Relaxed structures: I4/mmm In(110) on Pm-3m Sr3SnO(110)

10 cells of In(110) on 3 of Sr3SnO(110), with [3-3-1] along [1-10]; the film is strained by +3.2% and −2.0% in the plane and −1.1% along its normal. The learned potential PET-MAD placed the film on the substrate, for up to three pairs of terminations. DFT then relaxed up to 6 Å on each side of the interface, with the rest of the substrate held and the rest of the film rigid, and the same atoms of each slab alone.

The interface (In50O12Sn12Sr36), relaxed in r2SCAN+rVV10:
110
Lattice="0 7.2564 0 -15.3932 0 0 0 0 38.4" pbc="T T F"
Sr -12.83 2.227 6.76
Sr -7.699 2.227 6.76
Sr -2.568 2.227 6.76
Sr -10.264 7.122 8.101
Sr -5.133 7.122 8.101
Sr -0.002 7.122 8.101
O -12.831 0.232 8.178
O -7.7 0.232 8.178
O -2.569 0.232 8.178
Sn -10.263 3.518 8.297
Sn -5.132 3.518 8.297
Sn -0.001 3.518 8.297
Sr -12.827 5.327 9.777
Sr -7.696 5.327 9.777
Sr -2.565 5.327 9.777
Sr -12.829 1.677 10.173
Sr -7.697 1.677 10.173
Sr -2.566 1.677 10.173
O -12.83 3.621 11.828
O -7.699 3.621 11.828
O -2.568 3.621 11.828
Sr -10.263 3.67 11.832
Sr -5.132 3.67 11.832
Sr -0.001 3.67 11.832
Sn -10.263 7.2 11.812
Sn -5.132 7.2 11.812
Sn -0.001 7.2 11.812
Sr -12.828 1.814 13.627
Sr -7.697 1.814 13.627
Sr -2.566 1.814 13.627
Sr -12.828 5.442 13.627
Sr -7.697 5.442 13.627
Sr -2.566 5.442 13.627
Sr -10.264 0.012 15.411
Sr -5.135 0.014 15.404
O -2.566 0.001 15.392
Sr 0.001 0.033 15.381
Sn -15.389 3.578 15.408
Sn -10.258 3.573 15.442
Sn -5.143 3.575 15.431
O -7.701 7.228 15.436
O -12.83 7.255 15.408
Sr -12.851 5.309 17.136
Sr -2.545 5.307 17.102
Sr -7.705 5.261 17.189
Sr -12.848 1.722 17.419
Sr -7.704 1.68 17.425
Sr -2.553 1.728 17.4
Sn -10.27 7.036 18.842
Sn -5.123 7.044 18.803
Sn -0.01 7.046 18.785
O -12.843 3.748 18.942
O -2.555 3.753 18.907
Sr -10.344 3.444 19.139
Sr -5.069 3.466 19.126
O -7.705 3.644 19.076
Sr -0.003 3.451 19.159
Sr -2.576 5.636 20.701
Sr -12.843 5.601 20.79
Sr -7.739 5.731 20.831
In -7.7 2.288 21.236
In -0.057 0.649 21.513
In -5.182 0.686 21.567
In -10.34 0.604 21.668
In -2.617 2.283 21.786
In -12.922 2.139 21.965
In -5.167 4.055 22.431
In -10.179 3.674 22.511
In -0.027 3.941 22.481
In -2.22 0.241 24.017
In -14.732 6.544 24.111
In -6.474 6.989 24.168
In -10.043 6.015 24.328
In -12.689 4.312 24.389
In -8.973 1.57 24.456
In -7.389 4.114 24.476
In -4.594 2.035 24.639
In -3.029 4.745 24.564
In -12.343 1.122 24.807
In -0.502 2.631 25.018
In -15.087 0.422 27.088
In -7.39 0.422 27.088
In -10.469 1.873 27.088
In -2.772 1.873 27.088
In -13.547 3.324 27.088
In -5.851 3.324 27.088
In -8.93 4.776 27.088
In -1.233 4.776 27.088
In -12.008 6.227 27.088
In -4.312 6.227 27.088
In -12.779 1.141 29.391
In -5.083 1.141 29.391
In -8.161 2.593 29.391
In -0.465 2.593 29.391
In -11.24 4.044 29.391
In -3.543 4.044 29.391
In -14.319 5.495 29.391
In -6.622 5.495 29.391
In -9.701 6.946 29.391
In -2.004 6.946 29.391
In -15.089 0.418 31.719
In -7.392 0.418 31.719
In -10.471 1.869 31.719
In -2.774 1.869 31.719
In -13.549 3.321 31.719
In -5.853 3.321 31.719
In -8.931 4.772 31.719
In -1.235 4.772 31.719
In -12.01 6.223 31.719
In -4.313 6.223 31.719

The strained slab of I4/mmm In(110) alone (In50), relaxed in r2SCAN+rVV10:
50
Lattice="0 7.2564 0 -15.3932 0 0 0 0 22.4" pbc="T T F"
In -15.109 0.539 6.41
In -7.412 0.539 6.41
In -10.491 1.991 6.41
In -2.794 1.991 6.41
In -13.569 3.442 6.41
In -5.873 3.442 6.41
In -8.952 4.893 6.41
In -1.255 4.893 6.41
In -12.03 6.344 6.41
In -4.334 6.344 6.41
In -12.8 1.265 8.835
In -5.103 1.265 8.835
In -8.182 2.716 8.835
In -0.485 2.716 8.835
In -11.261 4.168 8.835
In -3.564 4.168 8.835
In -14.339 5.619 8.835
In -6.643 5.619 8.835
In -9.721 7.07 8.835
In -2.025 7.07 8.835
In -15.106 0.538 11.2
In -7.409 0.538 11.2
In -10.488 1.99 11.2
In -2.791 1.99 11.2
In -13.567 3.441 11.2
In -5.87 3.441 11.2
In -8.949 4.892 11.2
In -1.252 4.892 11.2
In -12.027 6.344 11.2
In -4.331 6.344 11.2
In -12.798 1.258 13.502
In -5.102 1.258 13.502
In -8.18 2.709 13.502
In -0.484 2.709 13.502
In -11.259 4.16 13.502
In -3.562 4.16 13.502
In -14.338 5.612 13.502
In -6.641 5.612 13.502
In -9.72 7.063 13.502
In -2.023 7.063 13.502
In -15.108 0.534 15.831
In -7.411 0.534 15.831
In -10.49 1.986 15.831
In -2.793 1.986 15.831
In -13.568 3.437 15.831
In -5.872 3.437 15.831
In -8.95 4.888 15.831
In -1.254 4.888 15.831
In -12.029 6.34 15.831
In -4.332 6.34 15.831
